Relaxed structures from a DFT study of CCH2CHC adsorbed on Ru(0001)

They can include metastable forms and reference structures, such as a clean host or a free molecule. Learned potentials proposed many of the starting structures, and made any amorphous part.

A slab (C4H3Ru64), relaxed in rev-vdW-DF2 with the first 32 atoms held:
71
Lattice="10.8425 0 0 -5.4212 9.3898 0 0 0 22.5" pbc="T T F"
Ru 0 1.565 6
Ru 2.711 1.565 6
Ru 5.421 1.565 6
Ru 8.132 1.565 6
Ru -1.355 3.912 6
Ru 1.355 3.912 6
Ru 4.066 3.912 6
Ru 6.777 3.912 6
Ru -2.711 6.26 6
Ru 0 6.26 6
Ru 2.711 6.26 6
Ru 5.421 6.26 6
Ru -4.066 8.607 6
Ru -1.355 8.607 6
Ru 1.355 8.607 6
Ru 4.066 8.607 6
Ru 1.355 0.783 8.138
Ru 4.066 0.783 8.138
Ru 6.777 0.783 8.138
Ru 9.487 0.783 8.138
Ru 0 3.13 8.138
Ru 2.711 3.13 8.138
Ru 5.421 3.13 8.138
Ru 8.132 3.13 8.138
Ru -1.355 5.477 8.138
Ru 1.355 5.477 8.138
Ru 4.066 5.477 8.138
Ru 6.777 5.477 8.138
Ru -2.711 7.825 8.138
Ru 0 7.825 8.138
Ru 2.711 7.825 8.138
Ru 5.421 7.825 8.138
Ru 0.01 1.556 10.272
Ru 2.724 1.561 10.267
Ru 5.424 1.563 10.268
Ru 8.13 1.565 10.253
Ru -1.359 3.906 10.267
Ru 1.364 3.911 10.266
Ru 4.06 3.907 10.271
Ru 6.787 3.894 10.276
Ru -2.706 6.254 10.268
Ru 0.006 6.256 10.267
Ru 2.724 6.251 10.269
Ru 5.42 6.264 10.28
Ru -4.066 8.604 10.271
Ru -1.347 8.604 10.268
Ru 1.366 8.613 10.278
Ru 4.077 8.592 10.254
Ru 1.397 0.804 12.33
Ru 4.072 0.769 12.336
Ru 0.038 3.142 12.324
Ru 2.697 3.119 12.327
Ru 5.391 3.148 12.33
Ru 4.068 5.435 12.333
Ru -1.364 5.456 12.331
Ru 1.354 5.482 12.334
Ru 6.77 5.476 12.335
Ru -2.729 7.822 12.333
Ru 0.027 7.842 12.338
Ru 6.7 0.759 12.42
Ru 9.528 0.826 12.394
Ru 8.13 3.2 12.422
Ru 2.635 7.752 12.393
Ru 5.49 7.787 12.428
C 4.043 8.499 13.591
C 8.028 1.605 13.66
C 9.025 1.156 14.556
C 3.753 9.075 14.956
H 9.631 1.893 15.096
H 2.852 8.647 15.428
H 4.604 8.943 15.644

A slab (C4H3Ru64), relaxed in rev-vdW-DF2 with the first 32 atoms held:
71
Lattice="10.8425 0 0 -5.4212 9.3898 0 0 0 22.5" pbc="T T F"
Ru 0 1.565 6
Ru 2.711 1.565 6
Ru 5.421 1.565 6
Ru 8.132 1.565 6
Ru -1.355 3.912 6
Ru 1.355 3.912 6
Ru 4.066 3.912 6
Ru 6.777 3.912 6
Ru -2.711 6.26 6
Ru 0 6.26 6
Ru 2.711 6.26 6
Ru 5.421 6.26 6
Ru -4.066 8.607 6
Ru -1.355 8.607 6
Ru 1.355 8.607 6
Ru 4.066 8.607 6
Ru 1.355 0.783 8.138
Ru 4.066 0.783 8.138
Ru 6.777 0.783 8.138
Ru 9.487 0.783 8.138
Ru 0 3.13 8.138
Ru 2.711 3.13 8.138
Ru 5.421 3.13 8.138
Ru 8.132 3.13 8.138
Ru -1.355 5.477 8.138
Ru 1.355 5.477 8.138
Ru 4.066 5.477 8.138
Ru 6.777 5.477 8.138
Ru -2.711 7.825 8.138
Ru 0 7.825 8.138
Ru 2.711 7.825 8.138
Ru 5.421 7.825 8.138
Ru -1.344 3.918 10.246
Ru 1.377 3.923 10.235
Ru 0.015 1.554 10.257
Ru 2.712 1.562 10.273
Ru 5.429 1.562 10.272
Ru 8.143 1.55 10.28
Ru 4.081 3.913 10.262
Ru 6.783 3.923 10.271
Ru -2.69 6.242 10.287
Ru -0.007 6.249 10.274
Ru 2.725 6.267 10.272
Ru 5.419 6.255 10.273
Ru -4.068 8.609 10.276
Ru -1.351 8.602 10.271
Ru 1.359 8.599 10.27
Ru 4.068 8.603 10.28
Ru 4.051 0.78 12.333
Ru 6.761 0.774 12.335
Ru 5.426 3.129 12.329
Ru 2.732 3.155 12.321
Ru 1.387 5.495 12.327
Ru 4.059 5.465 12.329
Ru 6.747 5.505 12.336
Ru -2.708 7.823 12.336
Ru -0.02 7.788 12.337
Ru 2.703 7.826 12.335
Ru 5.42 7.792 12.332
Ru 1.401 0.738 12.429
Ru 9.437 0.768 12.419
Ru 8.025 3.078 12.368
Ru 0.061 3.16 12.371
Ru -1.359 5.479 12.465
C -1.39 3.785 13.613
C 0.083 1.593 13.654
C 9.911 1.607 14.618
C -1.496 3.002 14.915
H 8.314 2.96 15.307
H 9.787 0.818 15.369
H -0.879 3.483 15.703
